Relaxed surfaces of Co8Ir (I4/mmm)

Miller indices refer to the conventional cell with roughly a = 7.6 Å, c = 3.6 Å. A slab's termination, or an adsorbate's site, needn't be the most stable one. Unless it was free, the lattice is the bulk crystal's, which may come from another functional.

A (301) slab (40 Co and 5 Ir atoms, net moment 79.2 μB), relaxed in r2SCAN:
45
Lattice="7.5674 0 0 3.7837 6.5624 0 0 0 22.6121" pbc="T T F"
Co 7.567 1.498 7.246
Ir 3.784 3.631 7.204
Co 5.094 5.835 7.24
Co 10.041 5.835 7.24
Co 2.519 1.432 7.269
Co 5.049 1.432 7.269
Co 6.333 3.651 7.265
Co 8.801 3.651 7.265
Co 7.567 5.84 7.284
Co 2.56 0.002 9.241
Co 5.007 0.002 9.241
Co 1.291 2.218 9.2
Co 6.276 2.218 9.2
Co 5.074 4.357 9.247
Co 7.567 4.398 9.208
Co 10.06 4.357 9.247
Ir 3.784 6.559 9.227
Co 3.784 2.175 9.255
Co 1.291 0.721 11.337
Co 6.277 0.721 11.337
Co 3.784 0.754 11.277
Co 2.551 2.921 11.306
Co 5.016 2.921 11.306
Ir 7.567 2.921 11.306
Co 3.784 5.088 11.335
Co 6.277 5.12 11.275
Co 8.858 5.12 11.275
Co 7.567 1.443 13.404
Co 2.493 1.484 13.365
Co 5.074 1.484 13.365
Co 6.276 3.624 13.413
Co 8.859 3.624 13.413
Co 3.784 3.666 13.357
Co 5.007 5.839 13.371
Ir 7.567 5.845 13.386
Co 10.127 5.839 13.371
Co 7.567 0.001 15.328
Co 6.333 2.19 15.347
Co 8.801 2.19 15.347
Co 5.049 4.409 15.343
Co 10.086 4.409 15.343
Co 2.474 0.006 15.372
Co 5.094 0.006 15.372
Ir 3.784 2.211 15.408
Co 7.567 4.343 15.366

A (100) slab (24 Co and 3 Ir atoms, net moment 48.5 μB), relaxed in r2SCAN:
27
Lattice="3.5745 0 0 0 7.5674 0 0 0 24.4614" pbc="T T F"
Co 0 2.383 7.313
Co 0 5.184 7.313
Co 0 0 7.415
Ir 1.787 3.784 8.332
Co 1.787 1.229 8.457
Co 1.787 6.338 8.457
Co 0 0 9.721
Co 0 2.509 9.728
Co 0 5.059 9.728
Co 1.787 1.296 10.936
Co 1.787 6.271 10.936
Co 1.787 3.784 10.967
Ir 0 0 12.231
Co 0 2.555 12.231
Co 0 5.012 12.231
Co 1.787 1.296 13.525
Co 1.787 3.784 13.494
Co 1.787 6.271 13.525
Co 0 0 14.741
Co 0 2.509 14.733
Co 0 5.059 14.733
Co 1.787 1.229 16.005
Co 1.787 6.338 16.005
Ir 1.787 3.784 16.13
Co 0 0 17.046
Co 0 2.383 17.148
Co 0 5.184 17.148

A (211) slab (40 Co and 5 Ir atoms, net moment 80.2 μB), relaxed in r2SCAN:
45
Lattice="5.6415 0 0 -1.6986 7.3821 0 0 0 25.8076" pbc="T T F"
Co 1.679 1.726 7.365
Co 1.078 4.138 7.386
Co 0.567 6.56 7.377
Co -0.56 2.492 8.015
Ir 3.939 7.368 7.98
Co 4.505 4.893 8.051
Co 3.371 0.778 8.769
Co 2.823 3.267 8.782
Co 2.258 5.679 8.817
Co 1.163 1.552 9.628
Co 0.584 4.042 9.631
Co 0.004 6.48 9.643
Ir 4.505 2.329 10.448
Co 3.948 4.827 10.419
Co 3.381 7.229 10.458
Co 1.669 5.589 11.244
Co 2.8 0.632 11.271
Co 2.218 3.104 11.258
Co 0.579 1.422 12.11
Co 0.03 3.898 12.1
Co -0.552 6.373 12.076
Co 3.94 2.185 12.938
Ir 3.377 4.671 12.904
Co 2.813 7.158 12.869
Co 2.231 0.538 13.698
Co 1.664 2.97 13.732
Co 1.082 5.444 13.708
Co 0.011 1.328 14.536
Co -0.557 3.753 14.564
Co -1.106 6.238 14.55
Co 3.372 2.113 15.349
Co 2.805 4.516 15.389
Ir 2.248 7.014 15.36
Co 1.648 0.409 16.18
Co 1.108 2.863 16.164
Co 0.528 5.301 16.177
Co 5.081 1.182 17.039
Co 4.495 3.664 16.99
Co 3.93 6.076 17.026
Ir 2.815 1.974 17.828
Co 2.249 4.449 17.757
Co 1.672 6.851 17.793
Co 1.131 0.235 18.442
Co 0.545 2.783 18.43
Co 0.034 5.205 18.422

A (411) slab (56 Co and 7 Ir atoms, net moment 112.2 μB), relaxed in r2SCAN with the first 21 atoms held:
63
Lattice="7.575 0 0 1.2497 8.2753 0 0 0 25.2151" pbc="T T F"
Co 1.25 5.992 10.935
Co 6.285 5.971 10.938
Co 3.789 5.993 10.957
Co 7.539 3.833 11.491
Ir 2.515 3.852 11.508
Co 5.066 3.872 11.524
Co 1.24 1.711 12.058
Co 3.78 1.712 12.08
Co 6.32 1.734 12.077
Co 1.259 7.919 12.59
Co 3.755 7.897 12.571
Co 6.295 7.918 12.568
Co 5.009 5.759 13.124
Ir 7.56 5.778 13.14
Co 2.535 5.798 13.157
Co 1.25 3.638 13.712
Co 6.285 3.637 13.691
Co 3.789 3.66 13.71
Co 7.55 1.548 14.203
Co 2.515 1.569 14.201
Co 5.055 1.57 14.222
Co 2.519 4.148 7.314
Co 5.045 4.174 7.319
Co 7.568 4.164 7.316
Co 1.27 2.137 7.802
Co 3.745 2.12 7.778
Co 6.331 2.15 7.76
Co 6.268 8.229 8.319
Ir 1.259 8.259 8.273
Co 3.799 8.263 8.342
Co 2.535 6.131 8.748
Co 5.036 6.147 8.788
Co 7.546 6.126 8.77
Co 1.239 4.052 9.32
Co 3.774 4.082 9.311
Co 6.321 4.073 9.344
Co 2.482 1.892 9.86
Ir 5.049 1.908 9.87
Co 7.6 1.93 9.893
Co 5.016 8.049 10.431
Co 2.518 8.083 10.447
Co 7.567 8.058 10.444
Co 2.475 7.684 14.758
Ir 5.026 7.714 14.785
Co 7.587 7.726 14.787
Co 1.257 5.583 15.337
Co 3.759 5.556 15.31
Co 6.298 5.562 15.338
Co 2.525 3.493 15.828
Co 5.026 3.466 15.826
Co 7.554 3.483 15.824
Co 6.28 1.353 16.415
Ir 1.256 1.345 16.477
Co 3.811 1.39 16.465
Co 1.221 7.487 16.861
Co 3.756 7.478 16.905
Co 6.325 7.49 16.892
Co 2.504 5.417 17.363
Co 5.025 5.411 17.371
Co 7.557 5.41 17.369
Co 1.264 3.408 17.897
Co 3.737 3.391 17.878
Ir 6.281 3.331 17.955
